Relaxed surfaces of LaYAl2O6 (Pbcm)

Miller indices refer to the conventional cell with roughly a = 5.3 Å, b = 5.3 Å, c = 15.0 Å. A slab's termination, or an adsorbate's site, needn't be the most stable one. Unless it was free, the lattice is the bulk crystal's, which may come from another functional.

A (120) slab (40 Al, 20 La, 120 O and 20 Y atoms), relaxed in r2SCAN:
200
Lattice="11.8579 0 0 0 15.0149 0 0 0 27.4155" pbc="T T F"
O 7.522 9.416 7.846
O 7.522 13.107 7.846
O 1.198 9.336 7.98
O 1.198 13.186 7.98
O 2.556 3.754 8.229
O 2.886 0.352 8.262
O 2.886 7.155 8.262
La 8.85 7.795 8.442
La 8.85 14.728 8.442
Al 2.913 9.427 8.456
Al 2.913 13.095 8.456
Al 3.102 2.072 8.647
Al 3.102 5.435 8.647
O 2.773 11.261 8.641
Y 8.641 11.261 8.623
Y 9.184 3.754 8.823
O 4.662 9.423 8.786
O 10.345 9.679 8.818
O 10.345 12.844 8.818
O 4.662 13.099 8.786
Y 0.416 11.261 8.981
O 10.927 2.227 9.056
O 6.942 3.754 9.057
O 10.927 5.28 9.056
Al 6.377 9.38 9.294
Al 6.377 13.142 9.294
O 4.705 2.205 9.379
O 4.705 5.302 9.379
La 0.686 7.593 9.393
La 0.686 14.929 9.393
O 6.486 0.118 9.539
O 6.486 7.389 9.539
O 6.585 11.261 9.567
O 8.406 1.764 9.699
Al 6.529 2.045 9.672
Al 6.529 5.463 9.672
O 8.406 5.744 9.699
Y 0.614 3.754 9.897
O 2.033 1.909 10.093
O 2.033 5.598 10.093
O 2.57 9.127 10.23
O 2.57 13.395 10.23
O 8.21 9.303 10.332
O 8.21 13.219 10.332
Y 4.186 11.261 10.409
La 4.223 7.516 10.618
O 10.274 7.519 10.561
La 4.223 15.007 10.618
O 10.274 15.003 10.561
Al 10.1 9.455 10.708
Al 10.1 13.067 10.708
Al 10.125 1.874 10.768
Al 10.125 5.633 10.768
O 9.693 3.754 10.916
O 0.079 9.715 11.016
O 9.718 11.261 10.951
O 0.079 12.808 11.016
Y 4.249 3.754 11.124
O 5.682 9.533 11.221
O 5.682 12.989 11.221
O 6.265 2.239 11.473
O 6.265 5.269 11.473
O 11.764 2.189 11.657
O 11.764 5.318 11.657
Y 7.472 11.261 11.701
O 2.217 11.261 11.817
O 2.077 3.754 11.876
La 7.713 7.566 11.89
Al 1.788 9.433 11.85
Al 1.788 13.089 11.85
La 7.713 14.956 11.89
O 1.555 0.034 11.995
Al 1.807 1.92 11.986
Al 1.807 5.588 11.986
O 1.555 7.474 11.995
O 3.682 1.711 12.273
Y 7.844 3.754 12.298
O 3.682 5.796 12.273
O 9.224 1.697 12.423
O 9.224 5.81 12.423
O 9.746 9.209 12.559
O 9.746 13.313 12.559
O 3.482 9.2 12.763
Y 11.235 11.261 12.822
O 3.482 13.323 12.763
O 5.601 0.033 13.027
O 5.601 7.474 13.027
La 11.294 0 13.12
La 11.294 7.508 13.12
Al 5.303 9.377 13.067
Al 5.303 13.146 13.067
Al 5.356 1.917 13.194
Al 5.356 5.59 13.194
O 4.981 3.754 13.277
O 5.069 11.261 13.258
Y 11.411 3.754 13.395
O 7.197 9.686 13.409
O 7.197 12.837 13.409
O 0.946 9.641 13.554
O 0.946 12.881 13.554
O 1.465 2.133 13.861
O 1.465 5.374 13.861
O 7.072 2.178 14.007
O 7.072 5.329 14.007
Y 2.858 11.261 14.02
O 9.288 11.261 14.138
O 9.2 3.754 14.158
Al 8.913 9.424 14.222
Al 8.913 13.098 14.222
La 2.975 0 14.296
Al 8.966 1.869 14.348
Al 8.966 5.638 14.348
La 2.975 7.507 14.296
O 8.668 7.541 14.388
O 8.668 14.982 14.388
Y 3.034 3.754 14.594
O 10.787 1.692 14.653
O 10.787 5.815 14.653
O 4.523 1.702 14.857
O 4.523 5.806 14.857
O 5.045 9.205 14.992
O 5.045 13.318 14.992
O 10.587 9.219 15.142
Y 6.425 11.261 15.117
O 10.587 13.303 15.142
O 0.856 7.541 15.42
Al 0.604 9.427 15.429
Al 0.604 13.095 15.429
O 0.856 14.981 15.42
La 6.556 0.059 15.525
La 6.556 7.448 15.525
O 0.334 11.261 15.54
Al 0.623 1.926 15.565
O 0.193 3.754 15.599
Al 0.623 5.582 15.565
Y 6.797 3.754 15.714
O 2.505 9.697 15.758
O 2.505 12.825 15.758
O 8.004 9.746 15.943
O 8.004 12.776 15.943
O 8.586 2.026 16.194
O 8.586 5.482 16.194
Y 10.02 11.261 16.291
O 2.332 2.207 16.399
O 2.332 5.3 16.399
O 4.551 3.754 16.465
O 4.575 11.261 16.5
Al 4.144 9.381 16.648
Al 4.144 13.141 16.648
Al 4.169 1.948 16.707
Al 4.169 5.56 16.707
La 10.046 0.008 16.798
La 10.046 7.499 16.798
O 3.995 0.012 16.854
O 3.995 7.496 16.854
Y 10.083 3.754 17.007
O 6.058 1.796 17.083
O 6.058 5.712 17.083
O 11.699 1.62 17.186
O 11.699 5.887 17.186
O 0.378 9.417 17.322
O 0.378 13.106 17.322
Y 1.797 11.261 17.518
O 5.862 9.271 17.716
Al 7.74 9.552 17.743
Al 7.74 12.97 17.743
O 5.862 13.251 17.716
O 7.684 3.754 17.848
O 7.783 7.626 17.876
O 7.783 14.897 17.876
La 1.725 0.086 18.022
La 1.725 7.422 18.022
O 9.564 9.713 18.037
O 9.564 12.81 18.037
Al 7.892 1.873 18.122
Al 7.892 5.635 18.122
Y 1.995 3.754 18.435
O 3.342 9.735 18.359
O 7.327 11.261 18.359
O 3.342 12.788 18.359
O 9.607 1.916 18.63
O 3.923 2.171 18.598
O 3.923 5.336 18.598
O 9.607 5.592 18.63
Y 5.084 11.261 18.592
Y 5.628 3.754 18.793
O 11.496 3.754 18.775
Al 11.167 9.58 18.769
Al 11.167 12.943 18.769
La 5.419 0.287 18.973
Al 11.356 1.92 18.96
Al 11.356 5.588 18.96
La 5.419 7.22 18.973
O 11.383 7.86 19.154
O 11.713 11.261 19.187
O 11.383 14.663 19.154
O 1.213 1.829 19.435
O 1.213 5.679 19.435
O 6.746 1.908 19.57
O 6.746 5.599 19.57
